Relaxed structures: Fm-3m NiSi2(110) on Fm-3m PbSe(110)

4 cells of NiSi2(110) on 3 of PbSe(110), with [1-10] along [1-1-2]; the film is strained by −1.0% and −1.0% in the plane and +0.9% along its normal. The learned potential PET-MAD placed the film on the substrate, for up to three pairs of terminations. DFT then relaxed up to 6 Å on each side of the interface, with the rest of the substrate held and the rest of the film rigid, and the same atoms of each slab alone.

The strained slab of Fm-3m NiSi2(110) alone (28 Ni and 56 Si atoms), relaxed in r2SCAN+rVV10:
84
Lattice="4.3452 6.145 0 -8.6904 6.145 0 0 0 25.6" pbc="T T F"
Si 1.167 3.767 7.038
Si -1.143 5.4 7.038
Si -3.178 6.839 7.039
Si 3.34 6.839 7.039
Si -5.488 8.473 7.038
Si 1.03 8.473 7.038
Si -1.006 9.912 7.039
Si -3.316 11.546 7.038
Ni -1.074 3.047 7.117
Ni -5.419 6.12 7.117
Ni 1.098 6.12 7.117
Ni -3.247 9.193 7.117
Si 0.008 2.281 8.927
Si -2.157 3.812 8.927
Si -4.338 5.354 8.927
Si 2.18 5.354 8.927
Si -6.502 6.884 8.927
Si 0.016 6.884 8.927
Si -2.165 8.426 8.927
Si -4.33 9.957 8.927
Ni -2.161 6.119 9.079
Ni -6.506 9.191 9.079
Ni 0.012 9.191 9.079
Ni -4.334 12.264 9.079
Ni -1.075 3.045 10.884
Si 1.098 3.813 10.902
Si -1.076 5.35 10.902
Ni -5.42 6.118 10.884
Ni 1.097 6.118 10.884
Si -3.247 6.885 10.902
Si 3.271 6.885 10.902
Si -5.421 8.423 10.902
Si 1.097 8.423 10.902
Ni -3.248 9.191 10.884
Si -1.074 9.958 10.902
Si -3.249 11.495 10.902
Si 0.001 2.283 12.802
Si -2.152 3.806 12.803
Si -4.344 5.356 12.802
Si 2.174 5.356 12.802
Ni -2.162 6.117 12.802
Si -6.498 6.878 12.803
Si 0.02 6.878 12.803
Si -2.172 8.428 12.802
Ni -6.508 9.189 12.802
Ni 0.01 9.189 12.802
Si -4.325 9.951 12.803
Ni -4.335 12.261 12.802
Ni -1.075 3.045 14.698
Si 1.096 3.815 14.694
Si -1.071 5.347 14.694
Ni -5.421 6.117 14.698
Ni 1.097 6.117 14.698
Si -3.249 6.887 14.694
Si 3.269 6.887 14.694
Si -5.417 8.419 14.694
Si 1.101 8.419 14.694
Ni -3.248 9.19 14.698
Si -1.077 9.96 14.694
Si -3.244 11.492 14.694
Ni -2.161 6.118 16.507
Ni -6.507 9.19 16.507
Ni 0.011 9.19 16.507
Ni -4.334 12.263 16.507
Si 0.008 2.281 16.658
Si -2.156 3.812 16.66
Si -4.337 5.354 16.658
Si 2.181 5.354 16.658
Si -6.502 6.884 16.66
Si 0.016 6.884 16.66
Si -2.164 8.426 16.658
Si -4.329 9.957 16.66
Ni -1.069 3.052 18.461
Ni -5.415 6.124 18.461
Ni 1.103 6.124 18.461
Ni -3.242 9.197 18.461
Si 1.172 3.77 18.569
Si -1.141 5.407 18.571
Si -3.173 6.842 18.569
Si 3.345 6.842 18.569
Si -5.486 8.479 18.571
Si 1.032 8.479 18.571
Si -1 9.915 18.569
Si -3.314 11.552 18.571
